Relaxed surfaces of SrLaO4 (Cm)

Miller indices refer to the conventional cell with roughly a = 7.0 Å, b = 4.1 Å, c = 7.0 Å, beta = 96.7°. A slab's termination, or an adsorbate's site, needn't be the most stable one. Unless it was free, the lattice is the bulk crystal's, which may come from another functional.

A (11-1) slab (4 La, 16 O and 4 Sr atoms, net moment 4 μB), relaxed in r2SCAN+rVV10 with the first 12 atoms held:
24
Lattice="4.0218 0 0 1.1129 7.5116 0 0 0 27.2349" pbc="T T F"
O 1.861 3.787 11.052
O 5.002 7.04 11.652
La 3.876 4.561 12.024
Sr 1.869 1.429 12.112
O 1.886 6.511 12.481
O 3.888 2.507 12.95
O 3.769 5.232 14.285
O 1.774 0.974 14.884
Sr 3.776 2.874 15.344
La 1.762 6.006 15.256
O 2.68 0.445 15.713
O 1.774 3.952 16.183
O 4.003 2.299 8.015
O 3.093 5.671 8.343
La 1.997 3.099 8.767
Sr 3.996 0.056 8.953
O 3.973 5.157 9.205
O 1.996 1.014 9.765
O 1.636 6.745 17.491
O 3.742 2.423 18.256
La 3.662 7.466 18.408
Sr 1.636 4.373 18.589
O 0.559 1.835 19.124
O 3.658 5.537 19.288

A (010) slab (6 La, 24 O and 6 Sr atoms, net moment 6 μB), relaxed in r2SCAN+rVV10:
36
Lattice="6.9195 0 0 0.9237 6.8439 0 0 0 25.9498" pbc="T T F"
O 5.709 2.455 7.716
O 4.727 1.562 7.828
O 1.315 4.449 7.771
La 3.445 4.195 7.874
O 3.386 6.418 8.025
Sr 0.964 6.821 7.987
Sr 7.365 3.477 9.825
La 3.037 0.768 9.885
O 0.769 1.082 9.921
O 3.038 3.178 9.86
O 5.23 5.068 9.858
O 6.183 6.024 9.886
O 5.693 2.605 11.9
La 3.476 4.235 11.933
O 1.234 4.506 11.895
Sr 6.907 0.079 11.986
O 4.738 1.672 11.984
O 3.478 6.593 11.965
La 3.014 0.813 14.017
O 3.016 3.171 13.985
Sr 7.369 3.501 13.963
O 5.2 5.094 13.966
O 0.772 1.084 14.055
O 6.155 6.027 14.05
O 1.231 4.504 16.029
Sr 6.903 0.055 16.125
O 4.768 1.646 16.092
O 5.721 2.602 16.064
La 3.499 4.19 16.065
O 3.5 6.6 16.089
O 2.924 2.996 17.925
Sr 0.502 3.399 17.962
La 2.983 0.773 18.076
O 5.189 4.984 18.122
O 0.853 1.027 18.179
O 6.171 5.877 18.233

A (201) slab (4 La, 16 O and 4 Sr atoms, net moment 4 μB), relaxed in r2SCAN+rVV10 with the first 10 atoms held:
24
Lattice="4.1239 0 0 2.062 8.1359 0 0 0 26.3378" pbc="T T F"
Sr 2.062 4.437 11.313
O 4.124 2.53 11.426
O 4.124 1.27 11.873
La 4.124 7.477 11.931
O 2.062 6.621 12.697
O 2.062 3.712 13.641
Sr 4.124 2.579 14.223
O 2.062 0.671 14.336
La 2.062 5.619 14.842
O 4.124 7.547 14.783
O 2.062 7.546 7.942
O 2.062 4.402 8.322
Sr 4.124 6.366 8.397
O 2.062 3.123 8.695
La 4.124 1.221 9.075
O 2.062 0.413 9.832
O 4.124 5.579 10.683
O 4.124 4.748 15.608
O 4.124 1.813 16.496
Sr 2.062 0.771 17.064
O 2.062 7.036 17.266
La 4.124 3.698 17.75
O 2.062 5.77 17.66
O 2.062 2.872 18.31

A (11-2) slab (5 La, 20 O and 5 Sr atoms, net moment 5 μB), relaxed in r2SCAN+rVV10 with the first 12 atoms held:
30
Lattice="4.0218 0 0 -1.0014 9.5222 0 0 0 28.5993" pbc="T T F"
Sr 1.869 2.435 12.707
O 3.889 0.492 12.92
O -0.134 3.734 13.13
O -0.253 6.75 13.46
O 0.773 0.275 13.879
La 1.762 7.808 14.111
Sr -0.246 4.892 15.257
O 1.774 2.948 15.469
O 1.774 6.19 15.68
O 1.654 9.207 16.01
O 2.68 2.732 16.429
La 0.649 0.743 16.661
O 3.133 5.09 7.792
O -0.087 1.79 8.587
O 0.048 4.996 8.617
La 1.919 2.744 9.013
Sr 2.94 9.512 10.248
O 0.993 7.556 10.299
O 1.942 1.179 10.661
O 1.887 4.258 10.864
O 1.866 7.314 11.287
La -0.124 5.334 11.557
Sr 1.638 7.332 17.809
O -0.297 5.523 18.033
O 0.531 2.302 18.437
O -0.363 8.754 18.391
La 2.551 3.422 18.97
O 0.526 5.257 19.136
Sr 0.55 0.735 20.281
O 2.559 1.92 20.581

A (11-1) slab (6 La, 24 O and 6 Sr atoms, net moment 6 μB), relaxed in r2SCAN+rVV10 with the first 12 atoms held:
36
Lattice="4.0218 0 0 1.1129 7.5116 0 0 0 33.6995" pbc="T T F"
O 3.769 5.232 14.285
O 1.774 0.974 14.884
Sr 3.776 2.874 15.344
La 1.762 6.006 15.256
O 2.68 0.445 15.713
O 1.774 3.952 16.183
O 1.654 6.678 17.517
O 3.682 2.419 18.116
La 3.669 7.451 18.489
Sr 1.662 4.319 18.576
O 0.566 1.89 18.945
O 3.681 5.397 19.415
O 4 2.268 8.027
O 3.086 5.649 8.344
La 1.992 3.072 8.772
Sr 3.993 0.035 8.985
O 3.968 5.14 9.206
O 1.993 0.999 9.794
O 1.859 3.784 11.045
O 4.999 7.029 11.664
La 3.874 4.558 12.009
Sr 1.871 1.43 12.149
O 1.893 6.509 12.489
O 3.888 2.512 12.958
O 2.449 0.609 20.749
O 1.551 3.874 21.352
La 0.44 1.408 21.679
Sr 3.573 5.781 21.821
O 2.484 3.367 22.189
O 1.57 6.886 22.693
O 0.322 2.169 23.918
O 3.535 5.371 24.746
La 2.349 2.895 24.836
Sr 1.434 7.328 25.068
O 4.393 4.767 25.578
O 2.342 0.986 25.756
